Relaxed structures from a DFT study of interstitial O near the interface of amorphous HfO2 on amorphous SiO2

They can include metastable forms and reference structures, such as a clean host or a free molecule. Learned potentials proposed many of the starting structures, and made any amorphous part.

A periodic cell (Hf40O151Si35), relaxed in r2SCAN:
226
Lattice="11 0 0 0 11 0 0 0 24.3671" pbc="T T T"
O 7.078 3.742 0.026
Si 7.968 2.383 0.176
Hf 8.165 7.381 0.157
Hf 3.382 10.861 0.221
O 1.254 3.291 0.566
O 6.965 1.299 0.912
Hf 4.421 7.732 0.899
O 1.031 8.459 0.967
O 9.278 2.774 1.099
O 1.685 0.254 1.199
Hf 10.575 4.506 1.191
O 6.35 8.022 1.219
O 9.108 8.786 1.415
Hf 7.259 10.097 1.48
Hf 10.819 10.473 1.512
O 8.732 5.892 1.574
O 3.566 9.378 1.847
O 4.016 0.899 1.91
O 8.963 0.192 1.967
Hf 2.271 2.112 2.076
O 0.662 5.823 2.248
O 3.481 6.767 2.413
O 4.133 3.402 2.544
Hf 5.652 1.981 2.717
O 0.114 1.302 2.823
O 5.869 10.822 2.949
O 7.365 3.041 2.986
Hf 1.567 7.677 3.034
Hf 9.205 1.892 3.129
O 0.144 9.249 3.123
O 9.802 4.105 3.24
Hf 7.904 5.005 3.256
O 7.525 9.123 3.29
O 1.434 3.405 3.39
Hf 9.319 8.288 3.412
Hf 3.734 10.464 3.522
Hf 4.015 5.156 3.656
O 5.989 5.536 3.655
O 2.511 1.004 3.903
Hf 0.407 5.002 4.306
O 10.911 7.103 4.332
O 8.166 0.591 4.37
O 8.348 6.68 4.393
O 2.754 8.757 4.366
O 2.206 5.968 4.532
O 5.334 1.703 4.639
Hf 6.679 10.077 4.857
Hf 1.12 1.967 5.01
O 10.005 2.301 5.157
O 4.691 10.174 5.233
O 3.888 3.904 5.3
O 9.238 9.1 5.318
O 6.137 8.158 5.448
O 7.653 4.427 5.467
O 4.464 6.297 5.565
O 0.286 0.153 5.701
Hf 6.535 6.217 5.749
O 1.28 3.877 5.805
O 10.194 5.298 6.005
Hf 9.2 0.325 6.079
Hf 4.088 8.364 6.092
Hf 9.82 7.292 6.185
Hf 4.45 2.235 6.345
O 2.428 1.651 6.608
Hf 9.111 3.61 6.579
Hf 2.753 5.158 6.558
O 7.293 10.643 6.704
O 8.379 1.83 7.144
O 8.067 6.808 7.08
O 0.45 8.023 7.116
Hf 0.81 10.061 7.248
O 2.765 9.72 7.314
O 3.136 7.024 7.433
O 4.884 0.573 7.52
O 5.927 2.9 7.59
O 9.787 10.307 7.772
O 3.426 3.697 7.921
O 5.066 8.743 7.862
O 10.997 3.046 7.985
O 1.253 5.495 8.022
O 5.843 5.778 8.032
Hf 6.766 0.978 8.217
Hf 1.824 2.245 8.495
O 8.8 4.248 8.479
O 0.881 0.463 8.696
Hf 1.662 7.398 8.786
Hf 4.02 10.336 8.914
Hf 7.8 6.041 8.955
Hf 5.11 4.011 9.229
Hf 10.826 4.626 9.23
O 9.794 6.485 9.275
Hf 4.898 7.373 9.308
O 3.328 1.276 9.479
O 8.429 1.121 9.641
O 3.178 8.484 9.641
O 0.419 8.932 9.576
O 6.089 10.442 9.575
Hf 10.08 10.8 9.739
O 6.931 7.605 9.794
O 3.805 5.784 9.911
O 5.961 2.204 10.04
O 6.866 4.635 10.18
O 1.387 3.53 10.262
O 1.078 6.263 10.496
Hf 7.971 2.915 10.563
O 9.056 9.262 10.662
O 9.837 3.701 10.887
Hf 10.408 7.669 10.9
O 3.987 3.636 10.998
Hf 7.044 9.355 10.986
O 10.82 0.9 11.152
O 3.88 10.575 11.233
O 5.116 8.32 11.27
Hf 4.19 1.659 11.366
Hf 2.597 5.065 11.444
Hf 0.272 2.618 11.887
O 8.973 6.632 11.915
Si 4.168 9.296 12.175
O 7.335 10.894 12.153
O 2.365 1.882 12.317
O 7.836 2.445 12.426
O 0.366 7.882 12.579
O 5.414 1.561 12.889
Si 6.982 1.195 13.033
O 1.027 4.355 12.968
O 3.48 5.892 13.011
O 7.263 8.214 12.979
O 2.917 8.684 12.992
Si 8.397 7.062 13.339
O 5.203 9.742 13.379
Si 1.853 1.428 13.823
O 0.327 1.92 13.773
O 1.976 10.856 13.983
Si 0.066 7.608 14.131
Si 6.152 8.679 14.134
O 7.717 5.886 14.208
O 9.649 4.181 14.287
O 9.464 7.81 14.312
Si 0.252 4.567 14.428
Si 4.326 6.042 14.374
O 5.349 7.317 14.389
Si 2.304 9.346 14.355
O 7.415 0.935 14.569
O 5.09 4.624 14.61
O 0.444 6.148 14.673
O 2.814 2.163 14.872
O 0.973 8.66 14.941
Si 8.423 4.789 15.184
O 7.019 9.399 15.293
O 3.397 9.294 15.542
Si 7.634 10.869 15.739
O 7.242 3.832 15.782
O 0.712 3.861 15.808
O 3.495 6.299 15.763
Si 5.62 3.915 15.976
O 4.97 2.451 16.249
O 9.185 10.905 16.231
Si 3.421 2.003 16.359
O 9.16 5.478 16.45
O 0.318 1.395 16.848
O 3.148 0.514 16.888
O 6.799 0.308 17.047
Si 3.366 9.938 17.021
Si 0.907 2.916 17.101
O 5.058 4.796 17.236
Si 4.253 6.218 17.205
Si 10.008 0.618 17.441
O 2.511 2.908 17.35
O 5.451 7.292 17.394
O 4.779 9.764 17.704
Si 9.018 5.694 18.04
O 2.34 9.124 17.969
Si 6.157 10.373 18.177
O 9.167 1.763 18.251
O 7.762 6.6 18.344
O 3.173 6.572 18.36
O 0.181 3.432 18.46
O 7.064 9.067 18.488
O 10.329 6.424 18.625
Si 6.525 7.543 18.578
O 10.338 10.495 18.57
O 8.737 4.289 18.78
Si 9.719 3.054 19.073
Si 2.63 7.951 19.06
O 5.917 0.245 19.5
O 1.282 7.641 19.84
O 5.932 7.193 20.046
Si 10.76 7.182 19.982
Si 9.816 10.113 20.059
O 3.696 8.495 20.17
O 9.854 8.507 20.236
O 8.325 10.64 20.369
Si 6.989 0.483 20.669
O 9.737 2.811 20.686
O 7.266 2.054 20.768
Si 4.749 7.637 21.054
O 10.655 6.148 21.226
O 10.745 10.877 21.154
Si 8.412 2.804 21.628
O 3.936 6.367 21.634
O 7.877 4.29 21.936
O 6.32 10.993 22.05
O 5.431 8.511 22.253
O 1.435 1.916 22.491
O 5.29 4.356 22.593
Si 0.351 10.645 22.614
O 1.834 0.505 22.727
O 0.95 9.158 22.657
O 2.704 4.244 22.84
Si 3.98 5.28 22.841
Si 10.759 6.283 22.834
Si 6.192 9.723 23.01
O 8.541 2.011 23.055
Si 6.796 4.683 23.081
O 1.283 6.72 23.297
O 9.725 7.397 23.344
O 6.984 6.216 23.456
Si 2.19 2.928 23.599
O 10.424 4.926 23.652
O 7.582 9.336 23.745
Si 1.572 8.222 23.818
O 3.132 8.742 23.852
O 10.487 10.899 23.918
O 4.118 6.077 24.225
O 3.293 1.985 24.296
O 5.327 10.202 24.322

A periodic cell (Hf40O151Si35, charge +1, net moment 1 μB), relaxed in r2SCAN:
226
Lattice="11 0 0 0 11 0 0 0 24.3671" pbc="T T T"
O 7.009 3.688 0.068
Hf 8.025 7.36 0.138
Hf 3.335 10.842 0.144
Si 7.968 2.372 0.173
O 0.698 8.732 0.499
O 1.152 3.321 0.641
O 7.002 1.253 0.916
Hf 4.329 7.623 0.923
O 9.282 2.8 1.073
Hf 10.527 4.632 1.136
O 1.631 0.278 1.196
O 6.25 8.002 1.254
O 9.027 8.717 1.398
Hf 10.816 10.406 1.367
O 8.697 5.831 1.495
Hf 7.249 10.073 1.474
O 3.993 0.885 1.876
O 3.356 9.229 1.917
O 9.008 0.149 1.967
Hf 2.241 2.095 2.064
O 0.629 5.852 2.298
O 4.144 3.376 2.539
O 3.443 6.688 2.495
Hf 5.647 1.956 2.69
O 0.169 1.393 2.899
O 5.835 10.79 2.933
O 7.371 3.01 2.977
O 0.22 9.136 2.969
Hf 9.23 1.876 3.096
O 9.808 4.108 3.224
Hf 7.885 4.972 3.22
Hf 1.674 7.66 3.244
O 7.548 9.135 3.304
Hf 9.341 8.279 3.397
O 1.543 3.434 3.545
Hf 3.741 10.437 3.478
Hf 4.009 5.082 3.682
O 5.974 5.5 3.655
O 2.52 0.952 3.892
Hf 0.361 5.011 4.29
O 8.369 6.661 4.323
O 8.179 0.59 4.363
O 10.942 7.124 4.404
O 2.754 8.75 4.519
O 5.349 1.709 4.625
O 2.192 5.953 4.622
Hf 6.682 10.097 4.847
Hf 1.103 1.866 4.989
O 10.015 2.293 5.162
O 4.692 10.184 5.22
O 3.856 3.893 5.342
O 9.277 9.086 5.308
O 7.657 4.427 5.435
O 6.165 8.172 5.462
O 4.486 6.304 5.591
O 0.287 0.09 5.686
Hf 6.56 6.222 5.727
O 1.283 3.843 5.85
O 10.213 5.286 5.998
Hf 9.203 0.311 6.081
Hf 9.863 7.312 6.211
Hf 4.152 8.396 6.152
Hf 4.468 2.201 6.341
O 2.441 1.625 6.596
Hf 9.098 3.603 6.556
Hf 2.834 5.22 6.615
O 7.3 10.652 6.697
O 8.089 6.794 7.055
O 0.495 8.039 7.126
O 8.412 1.823 7.163
Hf 0.828 10.074 7.289
O 2.779 9.717 7.392
O 4.9 0.57 7.542
O 3.234 7.038 7.511
O 5.943 2.893 7.582
O 0.09 3.148 7.801
O 9.794 10.293 7.777
O 3.449 3.698 7.934
O 5.115 8.773 7.909
O 1.289 5.543 7.985
O 5.872 5.774 8.033
Hf 6.784 0.984 8.231
Hf 1.878 2.251 8.497
O 8.854 4.258 8.457
O 0.833 0.538 8.688
Hf 1.703 7.438 8.808
Hf 7.821 6.046 8.945
Hf 4.063 10.335 8.968
Hf 5.14 4.009 9.239
Hf 10.852 4.665 9.196
O 9.827 6.511 9.231
Hf 4.926 7.368 9.331
O 3.337 1.27 9.49
O 0.454 8.967 9.569
O 6.13 10.463 9.601
O 8.449 1.143 9.651
O 3.214 8.487 9.691
O 6.964 7.606 9.796
Hf 10.075 10.825 9.752
O 3.84 5.775 9.918
O 5.98 2.213 10.046
O 1.385 3.522 10.208
O 6.902 4.636 10.173
O 1.091 6.26 10.466
Hf 7.987 2.919 10.596
O 9.075 9.272 10.661
O 9.864 3.706 10.843
Hf 10.421 7.687 10.887
O 3.995 3.632 10.997
Hf 7.068 9.357 11.015
O 10.826 0.895 11.176
O 3.918 10.582 11.249
O 5.149 8.325 11.281
Hf 4.203 1.665 11.394
Hf 2.618 5.068 11.45
Hf 0.287 2.625 11.879
O 8.982 6.646 11.875
Si 4.197 9.296 12.193
O 7.369 10.903 12.171
O 2.372 1.893 12.316
O 7.86 2.449 12.455
O 0.38 7.893 12.556
O 5.438 1.568 12.898
O 1.057 4.366 12.94
O 3.514 5.92 12.978
O 7.278 8.213 12.985
O 2.936 8.696 12.996
Si 7.003 1.194 13.062
Si 8.409 7.051 13.312
O 5.235 9.739 13.392
Si 1.856 1.442 13.83
O 0.336 1.95 13.768
O 1.969 10.867 13.966
O 7.722 5.855 14.143
Si 0.08 7.615 14.113
O 9.67 4.176 14.238
Si 6.179 8.676 14.158
O 9.475 7.792 14.288
Si 0.268 4.574 14.407
Si 4.337 6.046 14.362
O 5.374 7.314 14.418
Si 2.312 9.363 14.355
O 7.404 0.93 14.601
O 5.079 4.614 14.582
O 0.466 6.154 14.635
O 2.818 2.175 14.875
O 0.979 8.669 14.926
Si 8.423 4.763 15.128
O 7.051 9.395 15.313
O 3.408 9.325 15.536
O 7.237 3.818 15.736
O 3.461 6.29 15.72
O 0.726 3.898 15.798
Si 7.665 10.866 15.769
Si 5.616 3.915 15.953
O 9.226 10.943 16.224
O 4.962 2.456 16.261
Si 3.407 2.013 16.373
O 9.159 5.459 16.387
O 3.082 0.529 16.893
O 0.317 1.464 16.853
Si 3.362 9.957 17.023
O 6.88 0.28 17.111
Si 0.91 2.977 17.111
O 5.067 4.833 17.193
Si 4.172 6.2 17.186
Si 10.003 0.698 17.439
O 2.515 2.95 17.354
O 5.256 7.37 17.468
O 4.782 9.861 17.693
Si 8.926 5.765 17.95
O 2.365 9.085 17.947
O 7.569 6.552 18.132
O 9.15 1.861 18.218
Si 6.168 10.377 18.226
O 3.041 6.466 18.317
O 0.174 3.509 18.463
O 10.149 6.659 18.491
Si 6.411 7.518 18.592
O 6.995 9.03 18.589
O 10.331 10.607 18.598
O 8.736 4.399 18.78
Si 2.586 7.878 19.018
Si 9.696 3.147 19.054
O 5.927 0.257 19.539
O 1.207 7.625 19.762
Si 10.657 7.28 19.883
O 5.905 7.088 20.077
O 3.657 8.364 20.148
Si 9.851 10.257 20.105
O 9.895 8.657 20.293
O 8.368 10.78 20.455
Si 6.964 0.529 20.724
O 9.653 2.888 20.671
O 7.165 2.116 20.817
O 10.851 0.039 21.137
O 10.432 6.177 21.061
Si 4.713 7.557 21.074
Si 8.334 2.877 21.622
O 3.909 6.305 21.71
O 7.785 4.344 22.006
O 6.296 0.002 22.093
O 5.389 8.498 22.234
O 2.958 10.779 22.444
Si 0.318 0.453 22.603
Si 10.621 6.525 22.631
O 1.041 7.39 22.636
O 0.979 1.93 22.676
O 5.165 4.241 22.675
O 2.543 4.184 22.817
Si 3.855 5.18 22.885
O 1.627 10.259 22.882
O 8.542 2.064 23.035
Si 6.105 9.717 23.021
Si 6.658 4.637 23.146
O 9.421 7.434 23.151
Si 1.942 2.894 23.587
O 6.752 6.167 23.571
Si 1.571 8.557 23.57
O 10.702 5.265 23.654
O 10.414 0.027 23.825
O 7.491 9.325 23.778
O 3.139 8.594 23.871
O 3.086 1.965 24.271
O 3.928 5.95 24.3
O 5.267 10.185 24.363

A periodic cell (Hf40O151Si35, charge +1, net moment 1 μB), relaxed in r2SCAN:
226
Lattice="11 0 0 0 11 0 0 0 24.3671" pbc="T T T"
O 7.033 3.68 0.074
Hf 8.042 7.34 0.131
Si 7.982 2.357 0.17
Hf 3.226 10.722 0.241
O 0.769 8.675 0.354
O 1.197 3.336 0.688
O 7.02 1.232 0.916
Hf 4.344 7.624 0.935
O 9.291 2.771 1.087
Hf 10.502 4.587 1.159
Hf 10.77 10.23 1.17
O 1.538 0.229 1.29
O 6.259 8.01 1.259
O 9.052 8.705 1.374
O 8.679 5.817 1.507
Hf 7.268 10.076 1.478
O 9.077 0.13 1.936
O 3.939 0.851 1.877
O 3.347 9.247 1.907
Hf 2.198 2.072 2.104
O 0.604 5.856 2.298
O 4.152 3.348 2.505
O 3.442 6.69 2.5
Hf 5.644 1.938 2.676
O 0.232 9.074 2.891
O 5.831 10.777 2.919
O 0.222 1.576 3.002
O 7.374 2.978 2.981
Hf 9.251 1.857 3.093
O 9.803 4.101 3.24
Hf 7.861 4.954 3.233
Hf 1.677 7.644 3.254
O 7.575 9.139 3.29
Hf 9.36 8.266 3.403
Hf 3.726 10.444 3.515
O 1.661 3.523 3.58
Hf 3.963 5.035 3.669
O 5.943 5.464 3.654
O 2.526 0.963 3.942
O 8.2 0.568 4.35
Hf 0.353 5.028 4.295
O 8.36 6.653 4.313
O 10.943 7.129 4.428
O 2.756 8.77 4.514
O 5.332 1.698 4.609
O 2.186 5.974 4.64
Hf 6.693 10.085 4.842
Hf 1.085 1.896 5.011
O 9.993 2.294 5.2
O 4.705 10.186 5.231
O 9.284 9.077 5.303
O 3.882 3.906 5.362
O 7.644 4.424 5.436
O 6.169 8.169 5.45
O 4.476 6.32 5.599
O 0.286 0.105 5.695
Hf 6.541 6.215 5.724
O 1.272 3.858 5.848
O 10.2 5.289 6.007
Hf 9.198 0.325 6.093
Hf 9.855 7.312 6.231
Hf 4.153 8.396 6.16
Hf 4.463 2.193 6.339
O 2.444 1.637 6.614
Hf 9.083 3.609 6.567
Hf 2.835 5.228 6.624
O 7.296 10.655 6.689
O 8.073 6.789 7.055
O 0.49 8.042 7.136
O 8.394 1.827 7.176
Hf 0.825 10.079 7.292
O 2.778 9.718 7.392
O 4.897 0.566 7.546
O 3.23 7.043 7.522
O 5.934 2.89 7.582
O 0.087 3.147 7.816
O 9.79 10.294 7.779
O 3.441 3.703 7.945
O 5.116 8.769 7.91
O 1.285 5.546 7.991
O 5.863 5.771 8.039
Hf 6.774 0.985 8.241
Hf 1.875 2.253 8.509
O 8.847 4.254 8.473
O 0.83 0.537 8.693
Hf 1.696 7.439 8.816
Hf 7.812 6.045 8.949
Hf 4.058 10.334 8.974
Hf 5.134 4.007 9.241
Hf 10.849 4.665 9.205
O 9.82 6.514 9.23
Hf 4.92 7.367 9.338
O 3.335 1.265 9.497
O 0.449 8.968 9.577
O 6.123 10.459 9.608
O 8.446 1.139 9.659
O 3.21 8.49 9.695
O 6.958 7.604 9.803
Hf 10.072 10.823 9.757
O 3.834 5.776 9.925
O 5.98 2.21 10.043
O 1.383 3.524 10.22
O 6.896 4.636 10.18
O 1.083 6.261 10.474
Hf 7.988 2.921 10.597
O 9.069 9.27 10.664
O 9.864 3.705 10.853
Hf 10.416 7.688 10.894
O 3.993 3.628 10.998
Hf 7.063 9.354 11.024
O 10.825 0.895 11.179
O 5.144 8.322 11.289
O 3.912 10.578 11.26
Hf 4.198 1.661 11.399
Hf 2.616 5.063 11.455
Hf 0.285 2.622 11.892
O 8.986 6.643 11.889
Si 4.194 9.293 12.204
O 7.367 10.901 12.177
O 2.372 1.892 12.323
O 7.859 2.447 12.457
O 0.377 7.914 12.559
O 5.436 1.57 12.898
O 1.06 4.364 12.944
O 3.524 5.907 12.979
O 7.277 8.209 12.991
O 2.941 8.686 13.016
Si 7 1.195 13.064
Si 8.413 7.053 13.325
O 5.235 9.737 13.4
Si 1.863 1.437 13.839
O 0.341 1.941 13.777
O 1.988 10.863 13.973
Si 0.08 7.628 14.115
O 9.679 4.176 14.248
O 7.734 5.861 14.167
Si 6.179 8.673 14.165
O 9.476 7.804 14.295
Si 0.276 4.583 14.41
Si 4.346 6.036 14.364
O 5.375 7.31 14.424
Si 2.32 9.359 14.373
O 7.389 0.933 14.606
O 5.096 4.609 14.588
O 0.47 6.164 14.626
O 2.829 2.168 14.882
O 0.978 8.675 14.937
Si 8.441 4.769 15.149
O 7.054 9.395 15.316
O 3.406 9.314 15.563
O 3.459 6.275 15.716
O 7.252 3.827 15.76
O 0.749 3.908 15.796
Si 7.659 10.869 15.772
Si 5.627 3.912 15.963
O 9.221 10.964 16.216
O 4.972 2.451 16.268
Si 3.417 2.005 16.381
O 9.201 5.459 16.399
O 0.321 1.475 16.847
O 3.083 0.522 16.905
O 6.87 0.271 17.116
Si 0.923 2.984 17.108
Si 3.353 9.947 17.051
O 5.068 4.83 17.199
Si 4.166 6.191 17.183
Si 10.008 0.707 17.433
O 2.526 2.947 17.358
O 5.238 7.372 17.465
O 4.769 9.86 17.733
Si 8.937 5.782 17.956
O 2.353 9.071 17.974
O 7.551 6.534 18.075
O 9.166 1.869 18.227
Si 6.17 10.366 18.236
O 3.033 6.448 18.312
O 0.188 3.523 18.457
O 10.117 6.717 18.526
Si 6.411 7.504 18.572
O 6.998 9.014 18.58
O 10.333 10.593 18.569
O 8.757 4.417 18.789
Si 2.587 7.853 19.033
Si 9.714 3.16 19.056
O 5.949 0.244 19.554
O 1.233 7.552 19.811
Si 10.663 7.293 19.926
O 5.93 7.061 20.063
O 3.683 8.339 20.137
Si 9.902 10.297 20.105
O 9.981 8.704 20.353
O 8.396 10.765 20.45
Si 7.002 0.524 20.723
O 9.678 2.911 20.672
O 7.204 2.111 20.804
O 10.875 0.199 21.053
O 10.395 6.167 21.074
Si 4.746 7.542 21.061
Si 8.364 2.874 21.622
O 3.947 6.3 21.725
O 7.801 4.336 22.001
O 6.335 0.014 22.1
O 5.414 8.514 22.199
O 1.468 9.408 22.167
Si 0.398 0.56 22.52
O 0.876 2.108 22.645
O 5.189 4.228 22.686
Si 10.623 6.325 22.668
O 1.918 10.713 22.72
O 1.166 6.901 22.824
O 2.59 4.179 22.872
Si 3.89 5.178 22.903
O 8.553 2.054 23.036
Si 6.103 9.73 23.016
Si 6.684 4.624 23.144
O 9.539 7.353 23.248
Si 1.612 8.309 23.426
O 6.78 6.163 23.548
Si 1.926 2.9 23.601
O 10.519 5.007 23.61
O 10.495 0.034 23.717
O 7.48 9.32 23.79
O 3.16 8.592 23.852
O 2.986 1.809 24.184
O 3.985 5.955 24.313
O 5.2 10.201 24.307

A periodic cell (Hf40O151Si35, charge +1, net moment 1 μB), relaxed in r2SCAN:
226
Lattice="11 0 0 0 11 0 0 0 24.3671" pbc="T T T"
O 7.081 3.696 0.06
O 4.072 5.793 0.068
Hf 8.068 7.374 0.106
Si 8.024 2.37 0.155
Hf 3.4 10.729 0.366
O 1.203 3.298 0.677
O 0.972 8.574 0.658
O 7.076 1.262 0.943
O 9.344 2.81 1.047
Hf 4.413 7.511 1.006
Hf 10.579 4.659 1.137
O 6.314 8.031 1.225
Hf 10.841 10.232 1.259
O 1.598 0.238 1.356
O 9.104 8.713 1.384
O 8.725 5.837 1.464
Hf 7.32 10.119 1.465
O 9.137 0.157 1.924
O 3.553 9.281 1.934
O 3.99 0.884 1.984
Hf 2.236 2.092 2.148
O 0.643 5.878 2.339
O 4.176 3.359 2.545
O 3.42 6.699 2.557
Hf 5.687 1.963 2.732
O 5.891 10.821 2.949
O 0.251 1.6 3.032
O 7.418 3.006 2.982
O 0.212 9.143 3.015
Hf 9.288 1.895 3.083
O 9.826 4.141 3.223
Hf 7.88 4.979 3.181
Hf 1.641 7.658 3.262
O 7.589 9.164 3.274
Hf 9.352 8.283 3.426
O 1.689 3.558 3.601
O 5.945 5.479 3.612
Hf 3.753 10.465 3.575
Hf 3.957 5.038 3.696
O 2.548 0.991 3.997
O 8.247 0.588 4.345
Hf 0.356 5.035 4.33
O 8.335 6.662 4.291
O 10.923 7.134 4.449
O 2.774 8.788 4.506
O 5.38 1.736 4.661
O 2.174 6.002 4.687
Hf 6.73 10.106 4.847
Hf 1.097 1.922 5.041
O 10.001 2.344 5.205
O 9.245 9.078 5.337
O 4.741 10.214 5.268
O 3.883 3.923 5.389
O 7.634 4.436 5.415
O 6.176 8.192 5.429
O 4.497 6.331 5.604
O 0.287 0.138 5.723
Hf 6.561 6.237 5.676
O 1.277 3.873 5.888
O 10.191 5.313 6.029
Hf 9.206 0.364 6.111
Hf 4.167 8.414 6.163
Hf 9.856 7.333 6.274
Hf 4.474 2.222 6.373
O 2.451 1.656 6.647
Hf 9.059 3.643 6.564
Hf 2.843 5.253 6.64
O 7.304 10.697 6.697
O 8.052 6.79 7.052
O 0.502 8.082 7.143
O 8.407 1.857 7.196
Hf 0.833 10.118 7.322
O 2.784 9.75 7.392
O 3.246 7.066 7.534
O 4.905 0.596 7.565
O 5.944 2.921 7.613
O 0.093 3.175 7.816
O 9.791 10.328 7.8
O 5.122 8.799 7.911
O 3.447 3.73 7.972
O 1.288 5.576 7.986
O 5.849 5.786 8.096
Hf 6.782 1.016 8.257
Hf 1.882 2.287 8.528
O 8.848 4.291 8.473
O 0.828 0.573 8.728
Hf 1.698 7.466 8.818
Hf 7.803 6.067 8.966
Hf 4.063 10.361 8.982
Hf 10.844 4.7 9.194
O 9.832 6.568 9.164
Hf 5.13 4.041 9.274
Hf 4.915 7.391 9.335
O 3.335 1.292 9.509
O 0.448 8.998 9.588
O 6.126 10.49 9.614
O 8.438 1.166 9.684
O 3.202 8.525 9.69
O 6.953 7.646 9.791
Hf 10.07 10.859 9.78
O 3.819 5.816 9.955
O 5.97 2.24 10.075
O 1.374 3.56 10.226
O 6.902 4.658 10.21
O 1.066 6.279 10.456
Hf 7.971 2.938 10.639
O 9.066 9.304 10.684
O 9.848 3.743 10.853
Hf 10.398 7.704 10.864
O 3.976 3.667 11.032
Hf 7.053 9.378 11.023
O 10.8 0.933 11.215
O 5.125 8.347 11.277
O 3.919 10.608 11.268
Hf 4.174 1.692 11.415
Hf 2.609 5.112 11.485
O 8.924 6.626 11.77
Hf 0.276 2.674 11.883
Si 4.17 9.306 12.199
O 7.336 10.898 12.223
O 2.349 1.912 12.339
O 7.837 2.447 12.493
O 0.347 7.802 12.548
O 5.403 1.587 12.913
O 1.056 4.405 12.946
O 7.223 8.158 12.935
O 2.869 8.721 12.949
O 3.507 5.947 13.03
Si 6.961 1.201 13.095
Si 8.349 6.982 13.222
O 5.201 9.707 13.418
Si 1.801 1.425 13.832
O 0.324 2.053 13.795
O 1.733 10.842 13.847
O 7.672 5.758 14.019
Si 0.02 7.549 14.103
Si 6.182 8.654 14.15
O 9.409 7.695 14.222
O 9.669 4.162 14.268
Si 2.173 9.377 14.281
Si 0.269 4.546 14.428
Si 4.333 6.044 14.417
O 5.385 7.303 14.492
O 5.05 4.594 14.611
O 7.288 0.946 14.651
O 0.444 6.126 14.687
O 2.831 1.989 14.912
O 0.88 8.646 14.895
Si 8.388 4.76 15.094
O 7.138 9.374 15.235
O 3.269 9.411 15.445
O 7.231 3.796 15.723
Si 7.747 10.834 15.71
O 0.754 3.882 15.816
O 3.47 6.273 15.788
O 9.346 0.018 15.949
Si 5.613 3.864 15.956
O 4.999 2.385 16.239
O 9.043 5.565 16.332
Si 3.451 1.936 16.406
O 0.43 1.409 16.806
Si 3.451 9.924 16.953
O 3.163 0.498 17.06
Si 0.973 2.937 17.105
O 7.184 0.103 17.195
O 5.056 4.742 17.221
O 5.005 9.801 17.236
Si 10.073 0.636 17.271
O 2.578 2.941 17.332
Si 4.162 6.108 17.256
O 5.257 7.248 17.593
Si 8.935 5.706 17.933
O 2.59 9.021 17.962
O 9.259 1.754 18.147
Si 6.199 10.28 18.155
O 7.631 6.515 18.314
O 10.264 10.385 18.3
O 3.03 6.371 18.392
O 0.235 3.432 18.463
O 10.223 6.502 18.484
O 8.759 4.266 18.623
Si 6.39 7.388 18.733
O 6.85 8.93 18.761
Si 9.74 3.054 18.995
Si 2.64 7.825 19.052
O 5.766 0.25 19.377
O 1.196 7.698 19.699
Si 10.677 7.242 19.839
Si 9.664 10.14 19.784
O 9.792 8.581 20.138
O 8.199 10.723 20.058
O 5.884 6.902 20.198
O 3.687 8.279 20.22
Si 6.87 0.502 20.529
O 9.645 2.857 20.612
O 7.167 2.064 20.729
O 10.41 0.187 20.837
O 10.526 6.219 21.095
O 0.769 10.686 21.123
Si 4.729 7.481 21.174
Si 8.34 2.796 21.57
O 3.89 6.291 21.877
O 6.336 10.929 21.931
O 7.821 4.276 21.959
O 5.448 8.478 22.255
O 1.112 7.537 22.626
Si 0.708 0.247 22.67
O 1.075 1.834 22.731
O 5.237 4.204 22.659
Si 10.727 6.625 22.651
O 2.626 4.101 22.9
O 8.528 2.008 23.007
Si 3.925 5.102 22.983
Si 6.159 9.741 22.977
Si 6.732 4.614 23.113
O 9.495 7.502 23.156
O 1.991 10.238 23.158
O 6.844 6.154 23.513
Si 2.006 2.809 23.649
Si 1.762 8.582 23.631
O 10.829 5.377 23.7
O 10.576 10.798 23.695
O 7.531 9.369 23.775
O 3.341 8.457 23.937
O 5.313 10.341 24.248
O 3.115 1.827 24.311
